Relaxed surfaces of Rh12InSb10Se13 (P1)

Miller indices refer to the conventional cell with roughly a = 8.7 Å, b = 8.7 Å, c = 10.7 Å, alpha = 90.0°, beta = 90.0°, gamma = 120.0°. A slab's termination, or an adsorbate's site, needn't be the most stable one. Unless it was free, the lattice is the bulk crystal's, which may come from another functional.

A (101) slab (2 In, 24 Rh, 20 Sb and 26 Se atoms), relaxed in r2SCAN+rVV10 with the first 36 atoms held:
72
Lattice="8.7799 0 0 -4.3932 13.073 0 0 0 25.1663" pbc="T T F"
Se 0.061 3.284 10.294
Sb 5.543 4.316 10.284
Se 4.459 7.63 10.289
Sb 1.142 8.691 10.263
Se 0.079 11.957 10.262
Sb -3.24 13.065 10.279
Rh -2.133 6.559 10.974
Rh 2.286 10.893 11.006
Rh 2.21 2.242 11.057
Rh 6.754 2.183 11.057
Rh 2.315 6.519 11.069
Rh -2.081 10.872 11.061
In 4.482 1.067 11.801
Se 3.396 4.336 11.798
Sb 0.074 5.416 11.779
Se -0.987 8.698 11.787
Sb 4.476 9.781 11.811
Se 3.39 13.069 11.785
Se 1.24 2.147 13.374
Se 6.679 3.195 13.355
Sb 5.601 6.497 13.367
Se 2.305 7.577 13.376
Sb 1.197 10.898 13.379
Se -2.086 11.939 13.371
Rh 0.091 4.282 14.132
Rh 4.465 4.261 14.092
Rh 0.115 8.641 14.099
Rh -4.282 13.06 14.108
Rh 4.464 8.691 14.161
Rh 0.008 13.058 14.216
Se 3.315 2.139 14.835
Sb 6.656 1.081 14.888
Sb 2.305 5.439 14.896
Se -0.992 6.452 14.855
Sb -2.082 9.792 14.903
Se 3.359 10.912 14.944
Sb 1.012 2.196 7.214
Se 6.523 3.275 7.225
Se 2.139 7.603 7.187
Sb 0.992 10.878 7.188
Se -2.211 11.999 7.206
Se 5.376 6.511 7.322
Rh 4.419 4.364 8.04
Rh 0.022 8.627 7.996
Rh -4.321 13.003 8.016
Rh -0.122 4.303 8.14
Rh 4.342 8.561 8.108
Rh -0.04 13.004 8.131
Se -1.204 6.507 8.571
Se 3.286 10.799 8.594
Sb 6.62 1.09 8.701
Se 3.257 2.21 8.708
Sb 2.155 5.46 8.68
Sb -2.175 9.822 8.67
Sb 1.171 0.027 16.509
Se 0.079 3.338 16.549
Sb 5.526 4.357 16.473
Se 4.451 7.569 16.515
Sb 1.125 8.759 16.523
Se 0.074 12.1 16.657
Rh 2.33 2.308 16.959
Rh -2.06 6.594 16.967
Rh 2.228 11.068 17.024
Rh 2.284 6.517 17.149
Rh 6.71 2.17 17.162
Rh -1.993 10.911 17.177
In 4.466 9.952 17.661
Se 7.71 0.064 17.938
Se 3.334 4.439 17.946
Sb 4.438 1.306 18.001
Sb 0.036 5.586 17.993
Se -1.102 8.766 17.95

A (101) slab (2 In, 24 Rh, 20 Sb and 26 Se atoms), relaxed in r2SCAN+rVV10 with the first 36 atoms held:
72
Lattice="8.7799 0 0 -4.3932 13.073 0 0 0 25.2069" pbc="T T F"
Sb 1.148 2.199 10.287
Se 6.644 3.241 10.28
Se 5.577 6.521 10.282
Se 2.236 7.569 10.263
Sb 1.158 10.871 10.275
Se -2.138 11.951 10.284
Rh 4.449 4.361 11.016
Rh 0.022 8.636 11
Rh 4.428 8.656 11.04
Rh -4.328 13.015 11.007
Rh -0.041 4.359 11.124
Rh 0.022 13.065 11.069
Se -1.127 6.513 11.743
Sb 6.649 1.093 11.811
Sb 2.214 5.455 11.796
Sb -2.137 9.813 11.804
Se 3.345 10.826 11.763
Se 3.31 2.213 11.852
Se 0.061 3.284 13.387
Sb 5.543 4.316 13.376
Se 4.459 7.63 13.381
Sb 1.142 8.691 13.356
Se 0.079 11.957 13.355
Sb -3.24 13.065 13.372
Rh 2.21 2.242 14.149
Rh -2.133 6.559 14.067
Rh 2.286 10.893 14.099
Rh 6.754 2.183 14.15
Rh 2.315 6.519 14.162
Rh -2.081 10.872 14.154
In 4.482 1.067 14.894
Se 3.396 4.336 14.891
Sb 0.074 5.416 14.872
Se -0.987 8.698 14.879
Sb 4.476 9.781 14.904
Se 3.39 13.069 14.878
Se 0.103 3.169 7.127
Se 4.564 7.68 7.081
Sb 1.312 8.693 7.155
Se 0.141 11.965 7.227
Sb -3.077 13.061 7.192
Sb 5.702 4.371 7.267
Rh 2.244 2.237 8.03
Rh 2.249 10.942 8.014
Rh 6.761 2.231 8.14
Rh 6.515 6.623 8.145
Rh 2.469 6.659 8.112
Rh -2.012 10.946 8.145
Se 7.842 0.001 8.62
Se 3.424 4.393 8.618
In 0.152 5.421 8.611
Se -0.931 8.693 8.622
Sb 4.486 9.771 8.643
Sb 4.478 1.077 8.693
Se 1.276 2.074 16.461
Se 6.703 3.103 16.524
Sb 5.65 6.433 16.495
Sb 1.24 10.833 16.505
Se 2.345 7.496 16.568
Se -2.034 11.858 16.56
Rh 4.45 4.168 17.005
Rh 0.09 8.531 16.996
Rh -4.27 12.99 16.987
Rh 0.144 4.214 17.093
Rh 4.514 8.677 17.158
Rh 0.056 13.003 17.246
Se 3.404 2.028 17.827
Se -0.873 6.309 17.877
Se 3.533 10.847 17.854
Sb 6.732 0.88 17.985
Sb 2.363 5.242 17.986
Sb -2.01 9.589 17.979

A (01-1) slab (2 In, 24 Rh, 20 Sb and 26 Se atoms), relaxed in r2SCAN+rVV10 with the first 36 atoms held:
72
Lattice="8.7291 0 0 -4.3651 13.1467 0 0 0 25.1969" pbc="T T F"
In -0.01 3.259 10.287
Se 3.286 4.344 10.303
Sb 4.364 7.637 10.285
Se -1.073 8.725 10.307
Sb -0.013 12.052 10.281
Se 3.297 13.143 10.312
Rh 2.283 2.133 10.979
Rh -2.148 6.525 11.032
Rh 6.504 2.081 11.101
Rh 2.181 6.5 11.083
Rh -2.183 10.872 11.082
Rh 2.214 10.946 11.08
Se 4.374 1.016 11.797
Sb 5.445 4.325 11.819
Se -0.002 5.432 11.841
Sb 1.075 8.711 11.813
Se 4.372 9.786 11.811
Sb -3.276 13.12 11.784
Se 7.604 2.129 13.373
Sb 2.181 3.19 13.356
Se 3.241 6.511 13.391
Sb -2.176 7.597 13.396
Se -1.109 10.891 13.388
Se 2.176 11.956 13.41
Rh 0.004 13.052 14.044
Rh -0.039 4.316 14.145
Rh 4.306 8.724 14.107
Rh 4.339 13.079 14.141
Rh 4.361 4.349 14.19
Rh 0.022 8.768 14.176
Se 2.209 0.984 14.857
Sb 5.47 2.104 14.901
Sb 1.107 6.51 14.907
Se 2.183 9.877 14.866
Sb -3.239 10.882 14.926
Se 6.543 5.46 14.957
Se 7.669 2.299 7.231
Se 3.277 6.699 7.223
Sb -2.172 7.83 7.191
Se -1.07 11.067 7.233
Sb 2.203 12.209 7.243
Se 2.161 3.489 7.345
Rh 0.01 4.417 7.944
Rh 4.307 0.04 8.021
Rh 4.231 4.477 8.129
Rh 4.321 8.781 8.051
Rh -0.049 0.162 8.172
Rh -0.065 8.889 8.173
Se 2.167 1.259 8.605
Se 6.552 5.513 8.577
Sb 5.502 2.238 8.706
Sb 1.101 6.618 8.692
Se 2.175 9.976 8.723
Sb -3.245 11.013 8.695
Sb 0.065 3.229 16.502
Sb 4.418 7.648 16.522
Se 3.38 4.304 16.584
Se -0.949 8.72 16.565
In 0.114 12.007 16.579
Se 3.389 13.05 16.576
Rh 2.339 2.034 16.984
Rh 2.459 10.759 16.977
Rh -2.04 6.466 17.076
Rh 6.572 2.067 17.168
Rh 2.207 6.455 17.172
Rh -2.197 10.771 17.204
Sb -3.05 13.065 17.945
Se 4.45 1.121 18.041
Sb 5.639 4.318 18.002
Se 0.117 5.422 17.977
Sb 1.306 8.726 18
Se 4.499 9.746 18.113

A (-111) slab (2 In, 24 Rh, 20 Sb and 26 Se atoms), relaxed in r2SCAN+rVV10 with the first 36 atoms held:
72
Lattice="8.7818 0 0 4.3882 13.0708 0 0 0 25.1591" pbc="T T F"
Sb 4.426 1.082 10.258
Se 5.504 4.425 10.254
In 8.81 5.431 10.254
Se 9.823 8.699 10.327
Sb 4.398 9.776 10.272
Se 5.509 13.006 10.3
Rh 2.197 2.154 11.008
Rh 6.617 2.213 11.049
Rh 6.551 6.618 11.017
Rh 10.927 10.873 11.012
Rh 11.008 6.646 11.089
Rh 6.629 10.873 11.075
Se 8.808 3.255 11.805
Sb 3.315 4.384 11.781
Se 4.408 7.666 11.788
Se 7.74 8.699 11.778
Se 8.805 12.009 11.791
Sb 12.114 13.061 11.803
Sb 2.192 1.101 13.374
Se 5.527 2.176 13.358
Sb 6.589 5.472 13.356
Se 9.912 6.532 13.355
Sb 11 9.815 13.379
Se 5.514 10.871 13.387
Rh 4.438 8.699 14.044
Rh 4.434 0.006 14.092
Rh 4.399 4.31 14.149
Rh 8.819 4.358 14.099
Rh 8.761 8.707 14.109
Rh 4.382 13.028 14.193
Sb 7.663 2.19 14.881
Se 2.184 3.245 14.875
Sb 3.28 6.548 14.882
Se 6.561 7.613 14.874
Sb 7.635 10.918 14.91
Se 10.97 11.969 14.883
Sb 2.188 0.894 7.199
Se 5.469 2.053 7.223
Sb 6.581 5.225 7.184
Se 9.847 6.399 7.218
Sb 10.956 9.592 7.204
Se 5.491 10.752 7.217
Rh 8.836 4.268 7.9
Rh 4.445 8.67 8.01
Rh 8.83 13.029 8.008
Rh 4.45 4.223 8.147
Rh 8.849 8.546 8.212
Rh 4.475 12.899 8.167
Se 2.19 3.162 8.602
Se 6.604 7.491 8.62
Se 10.991 11.858 8.602
Sb 7.683 2.114 8.658
Sb 3.241 6.471 8.683
Sb 7.672 10.817 8.674
Sb 4.265 1.05 16.5
Sb 8.719 5.447 16.466
Se 9.749 8.838 16.48
Se 5.379 4.307 16.565
In 4.233 9.757 16.553
Se 5.277 13.058 16.584
Rh 1.983 2.229 17.013
Rh 6.449 6.594 17.008
Rh 6.534 2.161 17.142
Rh 10.95 6.61 17.131
Rh 10.717 11.113 17.054
Rh 6.539 11.017 17.172
Se 7.442 0.003 17.853
Se 8.635 3.247 17.925
Sb 7.468 8.741 17.918
Sb 3.078 4.349 17.974
Se 4.302 7.51 18.04
Se 8.563 12.047 18.1

A (010) slab (2 In, 24 Rh, 20 Sb and 26 Se atoms), relaxed in r2SCAN+rVV10 with the first 28 atoms held:
72
Lattice="8.7291 0 0 0.0013 10.6736 0 0 0 28.9855" pbc="T T F"
Rh 2.217 10.646 11.617
Rh 6.55 10.587 11.662
Sb 1.108 5.696 12.237
Se 7.659 8.388 12.275
Rh 0.006 3.407 12.812
Se 6.576 4.757 12.85
Se 2.178 2.146 12.931
Rh 4.341 3.486 12.876
Sb 4.368 7.489 12.888
Se 4.375 10.125 12.886
Se 7.622 1.265 13.53
Sb 1.078 9.25 13.51
Rh 6.585 7.016 14.14
Rh 2.185 7.024 14.196
Sb 5.492 2.149 14.789
Se 3.29 4.816 14.811
Se 2.186 1.296 15.323
In 8.722 3.922 15.426
Se 0.002 6.594 15.433
Sb 6.556 9.259 15.446
Rh 4.31 10.59 15.372
Rh 0.026 10.665 15.403
Sb 5.449 5.678 16.057
Se 3.245 8.371 16.071
Rh 2.287 3.405 16.643
Rh 6.508 3.434 16.773
Se 7.665 1.278 17.338
Sb 1.111 9.249 17.307
Se 8.036 4.337 7.022
Sb 1.173 2.259 7.087
Se 6.563 1.324 7.633
Rh 8.691 0.052 7.836
Se 3.348 6.726 7.752
Sb 2.281 9.596 7.805
Rh 4.452 0.191 8.072
In 4.423 4.181 8.077
Se 7.657 8.472 8.366
Sb 1.068 5.571 8.592
Rh 6.728 3.499 8.994
Rh 2.185 3.379 9.177
Sb 5.545 9.238 9.677
Se 3.323 1.299 9.818
Sb 8.707 0.401 10.329
Se 0.041 2.985 10.347
Sb 6.522 5.736 10.29
Rh 4.236 7.055 10.29
Rh 8.715 7.146 10.334
Se 2.151 8.533 10.298
Sb 5.517 2.183 10.936
Se 3.257 4.829 11.028
Sb 2.147 5.661 17.923
Rh 8.666 7.001 17.908
Sb 4.41 0.38 17.964
Rh 4.364 7.079 18.003
Se 6.559 8.397 17.961
Se 4.405 2.99 18.059
Sb 1.135 2.092 18.506
Se 7.551 4.737 18.593
Rh 6.648 10.587 19.222
Rh 2.195 10.549 19.281
Se 3.413 8.521 19.83
Sb 5.352 5.65 20.034
Rh 8.588 3.356 20.249
Rh 2.508 6.36 20.309
Rh 4.383 3.131 20.442
Sb 0.04 7.392 20.458
Se 6.582 2.062 20.587
Se 0.082 10.048 20.57
Se 2.104 4.088 20.987
Se 3.41 0.962 21.202
Sb 5.49 9.467 21.225
Rh 6.545 7.152 21.683

A (101) slab (2 In, 24 Rh, 20 Sb and 26 Se atoms), relaxed in RPBE with the first 36 atoms held:
72
Lattice="8.93 0 0 -4.4702 13.2899 0 0 0 25.3578" pbc="T T F"
Se 0.065 3.334 10.347
Sb 5.645 4.385 10.336
Se 4.537 7.753 10.345
Sb 1.165 8.83 10.316
Se 0.082 12.141 10.31
Sb -3.295 13.279 10.33
Rh -2.167 6.667 11.04
Rh 6.881 2.218 11.123
Rh 2.242 2.282 11.124
Rh 2.36 6.624 11.14
Rh -2.112 11.049 11.13
Rh 2.327 11.069 11.073
In 4.564 1.08 11.882
Se 3.456 4.405 11.878
Sb 0.077 5.506 11.863
Se -1.004 8.838 11.867
Sb 4.556 9.943 11.897
Se 3.448 13.28 11.867
Se 1.262 2.178 13.48
Se 6.796 3.245 13.461
Sb 5.698 6.597 13.473
Se 2.349 7.698 13.483
Sb 1.217 11.073 13.487
Se -2.12 12.132 13.48
Rh 4.544 4.323 14.211
Rh 0.121 8.775 14.217
Rh -4.353 13.273 14.228
Rh 0.094 4.346 14.255
Rh 4.543 8.826 14.283
Rh 0.007 13.266 14.349
Sb 6.774 1.091 15.025
Se 3.381 2.168 14.976
Sb 2.349 5.52 15.032
Se -1.003 6.552 14.99
Sb -2.112 9.945 15.037
Se 3.418 11.089 15.08
Sb 1.004 2.235 7.228
Se 6.633 3.342 7.236
Se 2.166 7.74 7.196
Sb 0.986 11.058 7.206
Se -2.249 12.21 7.217
Se 5.442 6.621 7.33
Rh 0.018 8.769 8.016
Rh -4.395 13.22 8.034
Rh 4.493 4.445 8.06
Rh 4.402 8.697 8.131
Rh -0.139 4.376 8.171
Rh -0.052 13.222 8.161
Se -1.229 6.618 8.594
Se 3.335 10.976 8.614
Sb 6.734 1.11 8.726
Se 3.305 2.254 8.725
Sb 2.186 5.554 8.71
Sb -2.218 9.984 8.699
Sb 5.617 4.429 16.634
Sb 1.192 0.03 16.666
Se 0.08 3.402 16.724
Se 4.524 7.69 16.675
Sb 1.141 8.904 16.682
Se 0.073 12.305 16.822
Rh 2.368 2.356 17.123
Rh -2.102 6.712 17.126
Rh 2.259 11.263 17.186
Rh 6.827 2.204 17.334
Rh 2.324 6.625 17.319
Rh -2.019 11.093 17.345
In 4.542 10.121 17.857
Se 7.831 0.063 18.118
Se 3.381 4.513 18.13
Se -1.13 8.913 18.135
Sb 4.516 1.349 18.176
Sb 0.035 5.705 18.168

A (101) slab (2 In, 24 Rh, 20 Sb and 26 Se atoms), relaxed in RPBE with the first 48 atoms held:
72
Lattice="8.93 0 0 -4.4702 13.2899 0 0 0 25.3578" pbc="T T F"
Se 2.166 7.74 5.946
Sb 1.004 2.235 5.978
Se 6.633 3.342 5.986
Sb 0.986 11.058 5.956
Se -2.249 12.21 5.967
Se 5.442 6.621 6.08
Rh 4.493 4.445 6.81
Rh 0.018 8.769 6.766
Rh -4.395 13.22 6.784
Rh -0.139 4.376 6.921
Rh 4.402 8.697 6.881
Rh -0.052 13.222 6.911
Se -1.229 6.618 7.344
Sb -2.218 9.984 7.449
Se 3.335 10.976 7.364
Sb 6.734 1.11 7.476
Se 3.305 2.254 7.475
Sb 2.186 5.554 7.46
Se 0.065 3.334 9.097
Sb 5.645 4.385 9.086
Se 4.537 7.753 9.095
Sb 1.165 8.83 9.066
Se 0.082 12.141 9.06
Sb -3.295 13.279 9.08
Rh -2.167 6.667 9.79
Rh 2.327 11.069 9.823
Rh 6.881 2.218 9.873
Rh 2.242 2.282 9.874
Rh 2.36 6.624 9.89
Rh -2.112 11.049 9.88
In 4.564 1.08 10.632
Se 3.456 4.405 10.628
Sb 0.077 5.506 10.613
Se -1.004 8.838 10.617
Sb 4.556 9.943 10.647
Se 3.448 13.28 10.617
Se 1.262 2.178 12.23
Se 6.796 3.245 12.211
Sb 5.698 6.597 12.223
Se 2.349 7.698 12.233
Sb 1.217 11.073 12.237
Se -2.12 12.132 12.23
Rh 0.094 4.346 13.005
Rh 4.544 4.323 12.961
Rh 0.121 8.775 12.967
Rh 4.543 8.826 13.033
Rh -4.353 13.273 12.978
Rh 0.007 13.266 13.099
Se 3.406 2.137 13.727
Se -0.996 6.526 13.731
Se 3.476 11.079 13.732
Sb 6.778 1.072 13.77
Sb 2.341 5.494 13.759
Sb -2.086 9.936 13.773
Sb 1.202 0.019 15.413
Sb 5.621 4.421 15.382
Se 4.527 7.678 15.421
Sb 1.161 8.898 15.415
Se 0.087 3.389 15.473
Se 0.084 12.293 15.582
Rh 2.38 2.343 15.864
Rh -2.093 6.702 15.868
Rh 2.285 11.262 15.852
Rh 2.328 6.609 16.049
Rh 6.833 2.195 16.076
Rh -2.008 11.081 16.085
In 4.549 10.12 16.564
Se 7.835 0.044 16.841
Sb 4.526 1.343 16.93
Se 3.383 4.504 16.873
Sb 0.043 5.697 16.909
Se -1.113 8.906 16.87

A (101) slab (2 In, 24 Rh, 20 Sb and 26 Se atoms), relaxed in RPBE with the first 48 atoms held:
72
Lattice="8.93 0 0 -4.4702 13.2899 0 0 0 25.3578" pbc="T T F"
Sb 4.516 1.349 5.932
Sb 0.035 5.705 5.94
Se 7.831 0.063 5.99
Se 3.381 4.513 5.978
Se -1.13 8.913 5.973
In 4.542 10.121 6.251
Rh 6.827 2.204 6.774
Rh 2.324 6.625 6.789
Rh -2.019 11.093 6.763
Rh 2.259 11.263 6.922
Rh 2.368 2.356 6.985
Rh -2.102 6.712 6.982
Se 0.073 12.305 7.285
Sb 1.192 0.03 7.441
Se 0.08 3.402 7.384
Se 4.524 7.69 7.433
Sb 1.141 8.904 7.425
Sb 5.617 4.429 7.474
Se 3.418 11.089 9.028
Sb 6.774 1.091 9.082
Se 3.381 2.168 9.132
Sb 2.349 5.52 9.075
Se -1.003 6.552 9.118
Sb -2.112 9.945 9.071
Rh 4.543 8.826 9.825
Rh 0.007 13.266 9.759
Rh 0.094 4.346 9.853
Rh 4.544 4.323 9.897
Rh 0.121 8.775 9.89
Rh -4.353 13.273 9.88
Se 1.262 2.178 10.628
Se 6.796 3.245 10.647
Sb 5.698 6.597 10.635
Se 2.349 7.698 10.625
Sb 1.217 11.073 10.62
Se -2.12 12.132 10.628
In 4.564 1.08 12.226
Se 3.456 4.405 12.229
Sb 0.077 5.506 12.244
Se -1.004 8.838 12.241
Sb 4.556 9.943 12.211
Se 3.448 13.28 12.241
Rh 6.881 2.218 12.985
Rh 2.242 2.282 12.984
Rh 2.36 6.624 12.967
Rh -2.112 11.049 12.977
Rh 2.327 11.069 13.035
Rh -2.167 6.667 13.067
Sb 5.667 4.375 13.73
Se 4.55 7.746 13.725
Sb -3.266 13.281 13.742
Se 0.077 3.338 13.8
Sb 1.18 8.832 13.782
Se 0.107 12.125 13.761
Sb 6.751 1.105 15.376
Se 3.322 2.254 15.375
Sb 2.203 5.555 15.399
Sb -2.206 9.979 15.401
Se -1.218 6.615 15.512
Se 3.352 10.974 15.483
Rh -0.036 13.215 15.916
Rh -0.12 4.379 15.962
Rh 4.516 4.442 16.022
Rh 4.416 8.691 15.951
Rh 0.032 8.768 16.083
Rh -4.372 13.217 16.05
Se 5.453 6.617 16.759
Sb 1.025 2.224 16.88
Se 6.643 3.34 16.863
Se 2.184 7.744 16.904
Sb 0.999 11.058 16.886
Se -2.23 12.211 16.87

A (101) slab with H added as an adsorbate (1 H, 2 In, 24 Rh, 20 Sb and 26 Se atoms), relaxed in RPBE with the first 48 atoms held:
73
Lattice="8.93 0 0 4.4598 13.2899 0 0 0 25.3578" pbc="T T F"
Sb 4.516 1.349 5.932
Sb 8.965 5.705 5.94
Se 7.831 0.063 5.99
Se 3.381 4.513 5.978
Se 7.8 8.913 5.973
In 4.542 10.121 6.251
Rh 6.827 2.204 6.774
Rh 2.324 6.625 6.789
Rh 6.911 11.093 6.763
Rh 11.189 11.263 6.922
Rh 2.368 2.356 6.985
Rh 6.828 6.712 6.982
Se 9.003 12.305 7.285
Sb 1.192 0.03 7.441
Se 9.01 3.402 7.384
Se 4.524 7.69 7.433
Sb 10.071 8.904 7.425
Sb 5.617 4.429 7.474
Se 12.348 11.089 9.028
Sb 6.774 1.091 9.082
Se 3.381 2.168 9.132
Sb 2.349 5.52 9.075
Se 7.927 6.552 9.118
Sb 6.818 9.945 9.071
Rh 4.543 8.826 9.825
Rh 8.937 13.266 9.759
Rh 4.544 4.323 9.897
Rh 9.024 4.346 9.853
Rh 9.051 8.775 9.89
Rh 4.577 13.273 9.88
Se 1.262 2.178 10.628
Se 6.796 3.245 10.647
Sb 5.698 6.597 10.635
Se 11.279 7.698 10.625
Sb 10.147 11.073 10.62
Se 6.81 12.132 10.628
In 4.564 1.08 12.226
Se 3.456 4.405 12.229
Sb 9.007 5.506 12.244
Se 7.926 8.838 12.241
Sb 4.556 9.943 12.211
Se 12.378 13.28 12.241
Rh 6.881 2.218 12.985
Rh 2.242 2.282 12.984
Rh 2.36 6.624 12.967
Rh 6.818 11.049 12.977
Rh 11.256 11.069 13.035
Rh 6.763 6.667 13.067
Sb 5.673 4.388 13.734
Se 4.52 7.753 13.703
Sb 5.667 13.279 13.747
Se 9.003 3.335 13.804
Sb 10.119 8.829 13.786
Se 9.036 12.125 13.767
Sb 6.766 1.127 15.383
Se 3.334 2.288 15.373
Sb 2.225 5.597 15.404
Se 7.709 6.643 15.511
Sb 6.727 9.99 15.459
Se 12.298 10.998 15.471
Rh 8.906 13.25 15.908
Rh 8.825 4.404 15.952
Rh 4.537 4.473 16.022
Rh 4.456 8.762 16.069
Rh 8.996 8.792 16.089
Rh 4.57 13.24 16.054
Se 5.534 6.653 16.824
Sb 1.034 2.253 16.871
Se 6.658 3.372 16.854
Se 11.146 7.766 16.912
Sb 9.949 11.089 16.874
Se 6.731 12.262 16.861
H 4.62 9.355 17.519

A (101) slab with H added as an adsorbate (1 H, 2 In, 24 Rh, 20 Sb and 26 Se atoms), relaxed in RPBE with the first 48 atoms held:
73
Lattice="8.93 0 0 4.4598 13.2899 0 0 0 25.3578" pbc="T T F"
Se 11.096 7.74 5.946
Sb 1.004 2.235 5.978
Se 6.633 3.342 5.986
Sb 9.916 11.058 5.956
Se 6.681 12.21 5.967
Se 5.442 6.621 6.08
Rh 4.493 4.445 6.81
Rh 8.948 8.769 6.766
Rh 4.535 13.22 6.784
Rh 8.791 4.376 6.921
Rh 4.402 8.697 6.881
Rh 8.878 13.222 6.911
Se 7.701 6.618 7.344
Sb 6.712 9.984 7.449
Se 12.265 10.976 7.364
Sb 6.734 1.11 7.476
Se 3.305 2.254 7.475
Sb 2.186 5.554 7.46
Se 8.995 3.334 9.097
Sb 5.645 4.385 9.086
Se 4.537 7.753 9.095
Sb 10.095 8.83 9.066
Se 9.012 12.141 9.06
Sb 5.635 13.279 9.08
Rh 6.763 6.667 9.79
Rh 11.256 11.069 9.823
Rh 6.881 2.218 9.873
Rh 2.242 2.282 9.874
Rh 2.36 6.624 9.89
Rh 6.818 11.049 9.88
In 4.564 1.08 10.632
Se 3.456 4.405 10.628
Sb 9.007 5.506 10.613
Se 7.926 8.838 10.617
Sb 4.556 9.943 10.647
Se 12.378 13.28 10.617
Se 1.262 2.178 12.23
Se 6.796 3.245 12.211
Sb 5.698 6.597 12.223
Se 11.279 7.698 12.233
Sb 10.147 11.073 12.237
Se 6.81 12.132 12.23
Rh 4.544 4.323 12.961
Rh 9.024 4.346 13.005
Rh 4.543 8.826 13.033
Rh 9.051 8.775 12.967
Rh 4.577 13.273 12.978
Rh 8.937 13.266 13.099
Se 3.402 2.14 13.726
Se 7.934 6.525 13.734
Se 12.37 11.121 13.742
Sb 6.784 1.071 13.762
Sb 2.343 5.496 13.763
Sb 6.834 9.922 13.762
Sb 5.623 4.395 15.385
Se 4.52 7.679 15.435
Sb 5.64 13.285 15.416
Se 9.02 3.371 15.464
Sb 10.09 8.876 15.474
Se 9.027 12.259 15.473
Rh 2.381 2.313 15.868
Rh 6.825 6.677 15.864
Rh 6.842 2.162 16.071
Rh 2.325 6.577 16.063
Rh 6.932 11.057 16.064
Rh 11.184 11.198 16.079
In 4.545 10.095 16.661
Se 7.868 0.047 16.907
Sb 4.532 1.269 16.895
Se 3.387 4.469 16.875
Sb 8.963 5.672 16.914
Se 7.786 8.868 16.865
H 10.631 10.956 17.537
